Relaxed structures: P63/mmc InSe(0001) on R3c Ag3AsSe3(11-20)

8 cells of InSe(0001) on 2 of Ag3AsSe3(11-20), with [1-100] along [1-10-1]; the film is strained by +2.8% and −1.5% in the plane and −0.4% along its normal. The learned potential PET-MAD placed the film on the substrate, for up to three pairs of terminations. DFT then relaxed up to 6 Å on each side of the interface, with the rest of the substrate held and the rest of the film rigid, and the same atoms of each slab alone.

The interface (48 Ag, 16 As, 48 In and 96 Se atoms), relaxed in r2SCAN+rVV10:
208
Lattice="7.1638 0 0 -0.1674 15.8674 0 0 0 60.48" pbc="T T F"
Se 2.589 0.184 7.082
Se 6.087 8.117 7.082
Se 4.014 4.01 7.655
Se 0.349 11.944 7.655
Ag 4.041 6.663 7.773
Ag 0.375 14.596 7.773
Ag 0.713 1.502 8.087
Ag 4.211 9.436 8.087
Se 1.609 6.748 9.011
Se 5.107 14.681 9.011
As 3.807 0.775 9.082
Ag 1.893 3.821 9.149
As 0.142 8.708 9.082
Ag 5.391 11.754 9.149
As 5.469 4.712 9.401
As 1.803 12.645 9.401
Se 6.845 2.76 9.976
Se 3.179 10.694 9.976
Ag 3.541 7.654 10.516
Ag -0.125 15.587 10.516
Se 2.557 0.07 11.099
Se 6.056 8.004 11.099
Se 3.93 4.34 11.247
Se 0.265 12.274 11.247
Ag 1.257 5.85 11.438
Ag 4.755 13.783 11.438
Ag 1.863 2.37 12.044
Ag 5.361 10.304 12.044
Ag 5.138 2.389 12.559
Ag 1.472 10.323 12.559
Se 6.269 0.176 13.15
Ag 5.187 5.526 13.08
Se 2.604 8.11 13.15
Ag 1.522 13.46 13.08
Se 0.558 4.274 13.337
Se 4.056 12.207 13.337
Ag 0.161 7.743 13.877
Ag 3.659 15.676 13.877
Se 3.593 2.936 14.877
Se -0.073 10.869 14.877
As 0.408 0.924 15.064
As 2.157 4.891 15.064
As 3.906 8.858 15.064
As 5.655 12.825 15.064
Se 5.342 6.902 15.251
Se 1.676 14.836 15.251
Ag 5.575 3.776 16.252
Ag 1.91 11.71 16.252
Se 5.973 0.307 16.792
Se 2.307 8.24 16.792
Ag 3.438 1.56 17.048
Se 0.855 4.143 16.979
Ag 6.936 9.493 17.048
Se 4.353 12.076 16.979
Ag 6.887 6.356 17.569
Ag 3.222 14.29 17.569
Ag 3.305 6.356 18.236
Ag 6.804 14.29 18.236
Ag 7.02 1.56 18.757
Se 4.437 4.143 18.826
Ag 3.355 9.493 18.757
Se 0.771 12.076 18.826
Se 2.391 0.307 19.013
Se 5.889 8.24 19.013
Ag 1.994 3.776 19.553
Ag 5.492 11.71 19.553
Se 1.76 6.902 20.554
Se 5.258 14.836 20.554
As 3.99 0.924 20.741
As 5.739 4.891 20.741
As 0.324 8.858 20.741
As 2.073 12.825 20.741
Se 0.011 2.936 20.928
Se 3.509 10.869 20.928
Ag 3.743 7.743 21.929
Ag 0.077 15.676 21.929
Se 4.14 4.274 22.469
Se 0.474 12.207 22.469
Se 2.688 0.176 22.656
Ag 1.605 5.526 22.725
Se 6.186 8.11 22.656
Ag 5.104 13.46 22.725
Ag 1.556 2.389 23.246
Ag 5.054 10.323 23.246
Ag 1.39 10.409 24.099
Ag 5.065 2.529 24.195
Ag 5.164 5.577 24.424
Ag 1.427 13.536 24.442
Se 6.232 0.219 24.549
Se 2.486 8.093 24.53
Se 4.065 12.199 24.645
Se 0.551 4.275 24.657
Ag 3.589 15.626 25.124
Ag 0.005 7.68 25.205
Se 3.4 2.799 26.389
As 2.107 4.874 26.438
Se 6.97 10.641 26.365
As 5.699 12.711 26.376
As 0.376 0.961 26.467
As 3.727 8.83 26.484
Se 5.174 6.849 26.683
Se 1.658 14.825 26.68
Ag 2.078 11.709 26.917
Ag 5.672 3.738 27.066
Ag 4.066 14.876 27.841
Ag 0.235 7.033 28.019
Se 4.24 12.239 28.201
Se 0.668 4.356 28.26
Se 2.506 8.139 28.425
Se 6.345 0.377 28.451
Ag 4.178 1.792 28.633
Ag 0.701 9.974 28.741
Se 3.553 1.086 31.215
Se 3.549 5.033 31.187
Se -0.052 7.006 31.2
Se -0.063 10.929 31.197
Se 7.098 3.007 31.262
Se 3.432 12.97 31.308
Se -0.141 14.861 31.29
Se 3.551 9.021 31.351
In 1.178 1.038 32.499
In 4.758 3.086 32.511
In 1.195 5.009 32.451
In 4.773 6.99 32.504
In 1.16 8.967 32.516
In 4.741 11.018 32.531
In 4.663 14.965 32.503
In 1.107 12.92 32.555
In 1.232 1.056 35.294
In 4.783 3.04 35.3
In 1.189 5.026 35.269
In 4.753 6.995 35.294
In 1.139 8.986 35.302
In 4.722 10.981 35.31
In 1.098 12.941 35.321
In 4.66 14.949 35.298
Se 3.583 1.045 36.547
Se -0.02 3.029 36.547
Se 3.541 5.012 36.547
Se -0.062 6.995 36.547
Se 3.499 8.979 36.547
Se -0.104 10.962 36.547
Se 3.457 12.946 36.547
Se -0.145 14.929 36.547
Se 1.239 1.053 39.67
Se 4.8 3.036 39.67
Se 1.197 5.02 39.67
Se 4.758 7.003 39.67
Se 1.155 8.986 39.67
Se 4.716 10.97 39.67
Se 1.114 12.953 39.67
Se 4.675 14.937 39.67
In 3.595 1.044 40.925
In -0.008 3.027 40.925
In 3.553 5.011 40.925
In -0.05 6.994 40.925
In 3.511 8.978 40.925
In -0.092 10.961 40.925
In 3.469 12.945 40.925
In -0.134 14.928 40.925
In 3.597 1.042 43.719
In -0.006 3.026 43.719
In 3.555 5.009 43.719
In -0.048 6.993 43.719
In 3.513 8.976 43.719
In -0.09 10.96 43.719
In 3.471 12.943 43.719
In -0.132 14.926 43.719
Se 1.241 1.052 44.97
Se 4.802 3.035 44.97
Se 1.2 5.018 44.97
Se 4.761 7.002 44.97
Se 1.158 8.985 44.97
Se 4.719 10.969 44.97
Se 1.116 12.952 44.97
Se 4.677 14.936 44.97
Se 3.584 1.033 48.096
Se -0.019 3.017 48.096
Se 3.542 5 48.096
Se -0.061 6.984 48.096
Se 3.5 8.967 48.096
Se -0.102 10.95 48.096
Se 3.459 12.934 48.096
Se -0.144 14.917 48.096
In 1.229 1.043 49.345
In 4.79 3.027 49.345
In 1.187 5.01 49.345
In 4.748 6.994 49.345
In 1.145 8.977 49.345
In 4.706 10.96 49.345
In 1.104 12.944 49.345
In 4.665 14.927 49.345
In 1.219 1.043 52.143
In 4.78 3.026 52.143
In 1.177 5.01 52.143
In 4.738 6.993 52.143
In 1.136 8.976 52.143
In 4.697 10.96 52.143
In 1.094 12.943 52.143
In 4.655 14.927 52.143
Se 3.573 1.035 53.397
Se -0.03 3.018 53.397
Se 3.531 5.001 53.397
Se -0.072 6.985 53.397
Se 3.489 8.968 53.397
Se -0.114 10.952 53.397
Se 3.447 12.935 53.397
Se -0.156 14.918 53.397

The strained slab of P63/mmc InSe(0001) alone (48 In and 48 Se atoms), relaxed in r2SCAN+rVV10:
96
Lattice="7.1638 0 0 -0.1674 15.8674 0 0 0 35.84" pbc="T T F"
Se 3.575 1.044 6.845
Se -0.028 3.027 6.845
Se 3.533 5.011 6.846
Se -0.07 6.995 6.847
Se 3.493 8.979 6.845
Se -0.112 10.961 6.847
Se 3.448 12.945 6.847
Se -0.155 14.928 6.845
In 1.22 1.052 8.1
In 4.783 3.036 8.1
In 1.179 5.02 8.1
In 4.74 7.003 8.1
In 1.138 8.988 8.1
In 4.697 10.971 8.101
In 1.094 12.954 8.1
In 4.655 14.937 8.101
In 1.223 1.056 10.895
In 4.784 3.039 10.895
In 1.181 5.024 10.895
In 4.742 7.006 10.895
In 1.139 8.99 10.895
In 4.7 10.974 10.895
In 1.097 12.957 10.895
In 4.658 14.94 10.895
Se 3.576 1.047 12.146
Se -0.027 3.03 12.146
Se 3.534 5.014 12.146
Se -0.069 6.997 12.146
Se 3.492 8.981 12.146
Se -0.111 10.964 12.146
Se 3.45 12.947 12.146
Se -0.152 14.931 12.146
Se 1.232 1.055 15.268
Se 4.793 3.038 15.268
Se 1.19 5.021 15.268
Se 4.751 7.005 15.268
Se 1.149 8.988 15.268
Se 4.709 10.972 15.268
Se 1.107 12.955 15.268
Se 4.668 14.939 15.268
In 3.588 1.046 16.523
In -0.015 3.029 16.523
In 3.546 5.013 16.523
In -0.057 6.996 16.523
In 3.504 8.98 16.523
In -0.099 10.963 16.523
In 3.462 12.946 16.523
In -0.141 14.93 16.523
In 3.59 1.044 19.317
In -0.013 3.028 19.317
In 3.548 5.011 19.317
In -0.055 6.994 19.317
In 3.506 8.978 19.317
In -0.097 10.961 19.317
In 3.464 12.945 19.317
In -0.139 14.928 19.317
Se 1.234 1.053 20.569
Se 4.795 3.037 20.569
Se 1.193 5.02 20.569
Se 4.753 7.004 20.569
Se 1.151 8.987 20.569
Se 4.712 10.971 20.569
Se 1.109 12.954 20.569
Se 4.67 14.937 20.569
Se 3.577 1.035 23.695
Se -0.026 3.018 23.695
Se 3.535 5.002 23.695
Se -0.068 6.985 23.695
Se 3.493 8.969 23.695
Se -0.11 10.952 23.695
Se 3.452 12.935 23.695
Se -0.151 14.919 23.695
In 1.222 1.045 24.944
In 4.783 3.029 24.944
In 1.18 5.012 24.944
In 4.741 6.995 24.944
In 1.138 8.979 24.944
In 4.699 10.962 24.944
In 1.097 12.946 24.944
In 4.657 14.929 24.944
In 1.212 1.044 27.742
In 4.773 3.028 27.742
In 1.17 5.011 27.742
In 4.731 6.995 27.742
In 1.129 8.978 27.742
In 4.69 10.962 27.742
In 1.087 12.945 27.742
In 4.648 14.928 27.742
Se 3.566 1.036 28.995
Se 7.127 3.02 28.995
Se 3.524 5.003 28.995
Se 7.085 6.987 28.995
Se 3.482 8.97 28.995
Se 7.043 10.953 28.995
Se 3.44 12.937 28.995
Se 7.001 14.92 28.995
